Relaxed point defects in Cu2CdGeS4 (Pmn21)

Each is one defect in a periodic cell, named by the atoms that it adds and removes. Nearby atoms may have rearranged, and its site needn't be the most stable one. Unless it was free, the lattice is the bulk crystal's, which may come from another functional.

P in place of one S atom (Cd8Cu16Ge8PS31, charge +1), loosely relaxed in r2SCAN:
64
Lattice="7.6983 6.5358 -6.2931 7.6983 -6.5358 -6.2931 -7.6983 6.5358 -6.2931" pbc="T T T"
S 7.7 4.621 -16.689
S 5.592 7.532 -16.639
Cu 5.752 5.391 -15.817
S 11.568 1.849 -13.528
S 3.828 1.977 -13.544
S 5.942 5.513 -13.548
S 1.753 5.552 -13.514
S 3.852 8.55 -13.519
S 7.668 2.303 -13.244
Cu 13.533 1.126 -12.606
Cu 1.921 1.152 -12.615
Cu 5.746 1.222 -12.592
Cd 3.823 4.337 -12.642
Ge 7.705 4.474 -12.625
Cu 1.97 7.65 -12.569
Cu 9.651 1.657 -12.472
Cu 5.375 7.352 -12.473
S -0.027 4.631 -10.458
S 2.076 1.015 -10.356
S 7.7 4.644 -10.39
S 7.645 -1.855 -10.297
S 5.641 1.02 -10.341
S 9.751 1.055 -10.329
S 2.075 7.492 -10.291
S -2.057 7.559 -10.323
S 5.645 7.559 -10.302
S 3.807 -2.271 -10.055
S 11.53 -2.26 -10.083
S 3.887 4.255 -10.096
Cu 9.64 -1.1 -9.492
Ge 3.857 2.082 -9.515
Ge 11.547 2.108 -9.483
Cd -0.078 2.244 -9.542
Cu 1.94 5.328 -9.529
Cu -1.938 5.415 -9.472
Cu 5.772 5.402 -9.45
Ge 3.837 8.632 -9.477
Cd 0.019 8.79 -9.505
Cu 1.904 -1.091 -9.447
Cu 5.69 -1.103 -9.43
Cd 7.665 2.282 -9.447
S 1.62 4.668 -7.361
S 3.961 1.854 -7.273
S 1.788 -0.987 -7.171
S 5.888 -1.007 -7.172
P 0.614 2.634 -7.159
S 5.912 5.522 -7.183
S -5.979 5.571 -7.21
S -1.891 5.643 -7.201
S 7.704 -4.261 -6.962
S 7.758 2.275 -6.912
Ge 7.676 -2.091 -6.384
Cd 3.842 -2.28 -6.321
Cu 2.014 1.15 -6.311
Cu 5.88 1.131 -6.298
Cd 3.954 4.198 -6.306
Cd -3.947 4.391 -6.304
Ge 7.692 4.442 -6.339
Ge -0.383 4.393 -6.176
S 2.105 1 -4.031
S 3.848 -2.265 -3.77
Cu 1.941 -1.135 -3.174
Ge 3.866 2.108 -3.195
Cd 0.058 2.261 -3.214

P in place of one S atom (Cd20Cu40Ge20PS79, charge -1), relaxed in r2SCAN:
160
Lattice="15.3966 0 0 7.6983 -6.5358 -12.5861 7.6983 13.0717 -6.2931" pbc="T T T"
S 15.396 4.616 -16.692
S 23.096 4.599 -16.71
S 17.468 7.559 -16.664
S 28.718 7.564 -16.657
S 21.025 7.553 -16.642
S 25.16 7.552 -16.646
S 19.238 4.288 -16.374
S 26.952 4.287 -16.374
Ge 19.251 2.111 -15.795
Ge 26.948 2.11 -15.796
Cd 15.398 2.249 -15.769
Cd 23.097 2.237 -15.782
Cu 13.47 5.441 -15.764
Cu 17.323 5.441 -15.767
Cu 21.168 5.408 -15.784
Cu 25.023 5.41 -15.785
S 19.279 8.442 -13.554
S 26.909 8.443 -13.552
S 13.62 -1.006 -13.482
S 17.173 -1.004 -13.48
S 21.317 -1.005 -13.489
S 24.872 -1.004 -13.486
S 11.559 1.917 -13.55
S 19.266 1.918 -13.549
S 13.61 5.517 -13.483
S 17.185 5.517 -13.483
S 21.324 5.512 -13.498
S 24.866 5.514 -13.497
S 15.387 -4.268 -13.234
S 23.086 -4.27 -13.241
S 23.109 2.244 -13.236
S 15.411 2.254 -13.225
P 15.396 8.695 -13.178
S 23.092 8.798 -13.231
Ge 15.398 4.439 -12.656
Ge 23.096 4.419 -12.655
Cu 9.604 -5.394 -12.64
Cu 13.469 -5.397 -12.626
Cu 17.305 -5.396 -12.632
Cu 21.169 -5.394 -12.633
Cd 11.541 -2.233 -12.613
Cd 19.252 -2.232 -12.613
Ge 15.396 -2.095 -12.639
Ge 23.094 -2.095 -12.638
Cu 9.635 1.136 -12.608
Cu 13.495 1.139 -12.607
Cu 17.336 1.142 -12.608
Cu 21.194 1.133 -12.606
Cd 11.552 4.289 -12.633
Cd 19.242 4.289 -12.632
Cu 21.199 7.646 -12.62
Cu 13.48 7.702 -12.626
Cu 17.312 7.703 -12.626
Cu 24.986 7.65 -12.62
S 7.688 -1.927 -10.413
S 15.387 -1.92 -10.393
S 15.395 4.606 -10.404
S 23.094 4.587 -10.406
S 9.778 1.003 -10.334
S 13.319 1.008 -10.332
S 17.477 1.009 -10.329
S 21.019 1.003 -10.335
S 9.759 7.547 -10.338
S 13.292 7.536 -10.33
S 17.499 7.536 -10.331
S 21.032 7.548 -10.338
S 11.536 -2.259 -10.076
S 19.235 -2.258 -10.076
S 11.543 4.279 -10.086
S 19.246 4.281 -10.085
S 11.544 10.812 -10.092
S 19.244 10.813 -10.092
Cd 15.396 8.809 -9.584
Ge 11.535 -4.445 -9.505
Ge 19.251 -4.443 -9.503
Cd 15.397 -4.298 -9.483
Cu 13.453 -1.135 -9.453
Cu 17.317 -1.13 -9.454
Ge 11.545 2.105 -9.495
Ge 19.254 2.107 -9.496
Cd 7.7 2.216 -9.474
Cd 15.397 2.239 -9.488
Cu 9.621 5.403 -9.482
Cu 13.464 5.401 -9.478
Cu 17.326 5.404 -9.478
Cu 21.169 5.401 -9.482
Ge 11.54 8.639 -9.495
Ge 19.252 8.639 -9.495
Cd 23.095 8.783 -9.481
Cu 9.607 -1.134 -9.449
Cu 21.161 -1.136 -9.449
Cd 7.701 -4.275 -9.348
S 5.939 -0.972 -7.178
S 9.459 -0.972 -7.177
S 13.608 -1.021 -7.178
S 17.182 -1.022 -7.177
S 11.556 1.945 -7.249
S 19.251 1.941 -7.249
S 9.47 5.54 -7.199
S 13.626 5.535 -7.198
S 17.168 5.537 -7.196
S 21.322 5.537 -7.2
S 11.554 8.474 -7.242
S 19.26 8.474 -7.243
S 9.471 12.07 -7.204
S 13.62 12.07 -7.189
S 17.171 12.07 -7.197
S 21.322 12.07 -7.194
S 15.403 8.798 -6.99
S 7.704 2.27 -6.929
S 15.394 2.258 -6.941
S 7.711 8.801 -6.935
Cd 11.484 -2.25 -6.361
Ge 7.699 -2.193 -6.384
Cd 19.311 -2.249 -6.361
Ge 15.394 -2.099 -6.351
Ge 7.698 4.443 -6.356
Ge 15.396 4.436 -6.359
Ge 7.701 10.979 -6.353
Ge 15.397 10.96 -6.376
Cu 13.478 1.123 -6.327
Cu 17.316 1.128 -6.344
Cu 5.789 1.152 -6.305
Cu 9.626 1.154 -6.314
Cd 11.546 4.314 -6.343
Cd 19.245 4.311 -6.344
Cu 9.627 7.678 -6.319
Cu 13.502 7.682 -6.33
Cu 17.311 7.688 -6.335
Cu 21.195 7.677 -6.325
Cd 11.546 10.849 -6.335
Cd 19.244 10.849 -6.335
S 7.694 -1.88 -4.113
S 15.392 -1.919 -4.104
S 17.473 1.02 -4.06
S 7.693 4.611 -4.106
S 15.392 4.61 -4.111
S 13.324 7.549 -4.053
S 17.475 7.551 -4.055
S 5.616 1.015 -4.037
S 9.779 1.02 -4.043
S 13.319 1.015 -4.049
S 5.629 7.551 -4.047
S 9.773 7.551 -4.041
S 3.841 4.295 -3.797
S 11.543 4.294 -3.797
Cu 5.76 -1.127 -3.171
Cu 9.63 -1.117 -3.185
Cu 13.456 -1.128 -3.175
Cu 17.33 -1.118 -3.192
Ge 3.847 2.118 -3.212
Ge 11.548 2.118 -3.21
Cd 7.698 2.233 -3.194
Cd 15.397 2.238 -3.192
Cu 5.764 5.407 -3.176
Cu 9.62 5.409 -3.175
Cu 13.465 5.408 -3.178
Cu 17.316 5.415 -3.177
S 3.842 1.939 -0.967
S 11.54 1.94 -0.966

P in place of one S atom (Cd20Cu40Ge20PS79, atomic moments summing to 0.8 μB), relaxed in r2SCAN:
160
Lattice="15.3966 0 0 7.6983 -6.5358 -12.5861 7.6983 13.0717 -6.2931" pbc="T T T"
S 15.398 4.602 -16.7
S 23.095 4.604 -16.699
S 17.461 7.553 -16.665
S 28.72 7.554 -16.662
S 21.015 7.556 -16.634
S 25.168 7.554 -16.639
S 19.244 4.284 -16.379
S 26.946 4.284 -16.378
Ge 19.251 2.105 -15.798
Ge 26.948 2.105 -15.798
Cd 15.399 2.233 -15.775
Cd 23.097 2.234 -15.78
Cu 13.468 5.421 -15.791
Cu 17.328 5.423 -15.791
Cu 21.167 5.411 -15.785
Cu 25.024 5.413 -15.786
S 11.562 1.914 -13.551
S 19.264 1.915 -13.551
S 13.619 -1.009 -13.485
S 17.172 -1.006 -13.483
S 21.319 -1 -13.489
S 24.869 -1 -13.486
S 13.618 5.488 -13.507
S 17.179 5.49 -13.504
S 21.318 5.53 -13.5
S 24.872 5.532 -13.5
S 19.224 8.469 -13.549
S 26.965 8.47 -13.548
S 15.387 -4.271 -13.228
S 23.084 -4.268 -13.243
S 15.411 2.241 -13.228
S 23.108 2.262 -13.234
P 15.399 8.69 -13.207
S 23.094 8.793 -13.235
Ge 15.4 4.413 -12.653
Ge 23.096 4.437 -12.654
Cu 9.599 -5.393 -12.643
Cu 13.467 -5.395 -12.622
Cu 17.308 -5.393 -12.63
Cu 21.171 -5.394 -12.638
Cd 11.54 -2.23 -12.622
Cd 19.253 -2.228 -12.623
Ge 15.395 -2.095 -12.642
Ge 23.092 -2.093 -12.642
Cu 9.632 1.14 -12.612
Cu 13.494 1.132 -12.606
Cu 17.339 1.136 -12.609
Cu 21.197 1.139 -12.607
Cd 11.534 4.277 -12.633
Cd 19.258 4.276 -12.631
Cu 13.498 7.641 -12.615
Cu 17.296 7.646 -12.613
Cu 21.164 7.681 -12.633
Cu 25.025 7.683 -12.634
S 7.688 -1.926 -10.412
S 15.387 -1.918 -10.395
S 15.396 4.593 -10.406
S 23.093 4.595 -10.406
S 9.776 1.005 -10.337
S 13.318 1.005 -10.333
S 17.479 1.007 -10.332
S 21.019 1.003 -10.337
S 9.771 7.548 -10.345
S 13.315 7.54 -10.317
S 17.487 7.535 -10.314
S 21.025 7.55 -10.345
S 11.532 -2.257 -10.078
S 19.238 -2.256 -10.078
S 11.543 4.28 -10.09
S 19.247 4.281 -10.09
S 11.545 10.819 -10.083
S 19.239 10.821 -10.081
Ge 11.523 -4.436 -9.516
Ge 19.26 -4.436 -9.516
Cd 15.396 -4.293 -9.497
Cu 9.605 -1.13 -9.452
Cu 13.452 -1.136 -9.456
Cu 17.318 -1.129 -9.46
Ge 11.545 2.103 -9.497
Ge 19.254 2.105 -9.496
Cd 7.698 2.219 -9.476
Cd 15.398 2.221 -9.48
Cu 9.622 5.405 -9.483
Cu 13.468 5.392 -9.479
Cu 17.324 5.391 -9.476
Cu 21.169 5.404 -9.483
Ge 11.542 8.647 -9.496
Ge 19.255 8.648 -9.494
Cd 15.404 8.821 -9.529
Cd 23.097 8.778 -9.479
Cd 7.693 -4.28 -9.392
Cu 21.162 -1.135 -9.45
S 11.551 1.935 -7.251
S 19.252 1.934 -7.251
S 5.94 -0.982 -7.177
S 9.454 -0.99 -7.179
S 13.616 -1.014 -7.183
S 17.172 -1.016 -7.184
S 9.473 5.536 -7.199
S 13.624 5.53 -7.199
S 17.169 5.532 -7.195
S 21.32 5.534 -7.2
S 11.56 8.472 -7.249
S 19.262 8.472 -7.247
S 9.47 12.069 -7.203
S 13.62 12.072 -7.181
S 17.171 12.072 -7.19
S 21.323 12.068 -7.195
S 15.408 8.799 -6.965
S 7.701 2.27 -6.933
S 15.394 2.259 -6.938
S 7.714 8.793 -6.939
Ge 7.694 -2.176 -6.364
Ge 7.698 4.443 -6.356
Ge 15.396 4.437 -6.356
Ge 7.701 10.971 -6.362
Ge 15.397 10.968 -6.363
Cd 11.511 -2.214 -6.34
Cd 19.283 -2.21 -6.342
Ge 15.394 -2.096 -6.345
Cu 5.788 1.149 -6.306
Cu 9.62 1.144 -6.326
Cu 13.478 1.131 -6.324
Cu 17.316 1.134 -6.342
Cd 11.545 4.307 -6.338
Cd 19.246 4.305 -6.339
Cu 9.634 7.676 -6.322
Cu 13.503 7.677 -6.33
Cu 17.32 7.682 -6.331
Cu 21.197 7.675 -6.326
Cd 11.544 10.847 -6.338
Cd 19.246 10.848 -6.338
S 7.692 -1.881 -4.102
S 15.391 -1.921 -4.101
S 17.472 1.021 -4.06
S 7.693 4.61 -4.107
S 15.391 4.61 -4.11
S 13.325 7.547 -4.054
S 17.474 7.547 -4.052
S 5.617 1.017 -4.036
S 9.777 1.023 -4.049
S 13.319 1.016 -4.047
S 5.626 7.545 -4.049
S 9.777 7.545 -4.045
S 3.839 4.291 -3.794
S 11.544 4.292 -3.795
Cu 5.759 -1.119 -3.161
Cu 9.627 -1.106 -3.177
Cu 13.458 -1.123 -3.174
Cu 17.327 -1.113 -3.19
Ge 3.846 2.116 -3.21
Ge 11.547 2.117 -3.211
Cd 7.698 2.235 -3.19
Cd 15.397 2.238 -3.194
Cu 5.763 5.403 -3.177
Cu 9.62 5.406 -3.176
Cu 13.464 5.407 -3.178
Cu 17.315 5.411 -3.177
S 3.839 1.936 -0.964
S 11.542 1.939 -0.966

One Cu vacancy (Cd8Cu15Ge8S32), relaxed in r2SCAN:
63
Lattice="7.6983 6.5358 -6.2931 7.6983 -6.5358 -6.2931 -7.6983 -6.5358 -6.2931" pbc="T T T"
S 5.633 -5.516 -16.625
Cu 5.778 -7.658 -15.763
Cd 7.778 -4.327 -15.832
S 1.759 -7.553 -13.471
S 5.89 -7.568 -13.469
S 3.854 -4.58 -13.533
S 1.739 -0.97 -13.474
S 5.915 -1.011 -13.468
S 9.459 -1.02 -13.484
S 13.619 -1.007 -13.474
S 7.694 -4.289 -13.257
Cd 3.809 -8.873 -12.644
Cu 1.921 -5.412 -12.626
Cu 5.781 -5.418 -12.62
Cd 3.78 -2.177 -12.641
Cd 11.549 -2.218 -12.614
Ge 7.683 -2.121 -12.644
S -0.017 -8.462 -10.401
S 7.698 -1.955 -10.396
S 0.008 -1.935 -10.404
S 2.132 1.021 -10.383
S -2.065 -5.522 -10.334
S 2.088 -5.523 -10.336
S 5.644 -5.511 -10.329
S 5.634 1.028 -10.334
S 9.784 1.013 -10.329
S 3.849 -8.8 -10.085
S 11.551 -2.254 -10.072
S 3.844 -2.249 -10.079
Cu -1.94 -7.657 -9.462
Cu 1.928 -7.669 -9.484
Cu 5.757 -7.657 -9.47
Ge 3.863 -4.425 -9.5
Cd 0.006 -4.298 -9.481
Cu 1.93 -1.071 -9.483
Cu 5.769 -1.118 -9.486
Cu 9.622 -1.129 -9.463
Ge 3.832 2.087 -9.482
Ge 11.561 2.109 -9.489
Cd 7.705 2.236 -9.471
Cd 7.735 -4.316 -9.396
S -3.907 -4.673 -7.267
S 3.845 -4.605 -7.252
S 1.755 -1.009 -7.19
S 5.904 -0.991 -7.195
S 3.847 1.948 -7.229
S -0.004 -4.283 -6.93
S 7.722 -4.26 -6.885
S 7.691 2.25 -6.928
Ge 7.664 -2.118 -6.362
Ge 7.724 4.443 -6.373
Cu -1.955 -5.382 -6.339
Cu 1.915 -5.418 -6.324
Cu 5.802 -5.381 -6.336
Cd 3.841 -2.229 -6.342
Ge -0.017 -2.104 -6.349
Cu 1.912 1.131 -6.32
Cu 5.776 1.136 -6.319
S -0.003 -1.928 -4.102
S 2.094 1.02 -4.044
S 3.841 -2.25 -3.791
Cu 1.918 -1.12 -3.152
Ge 3.871 2.104 -3.165
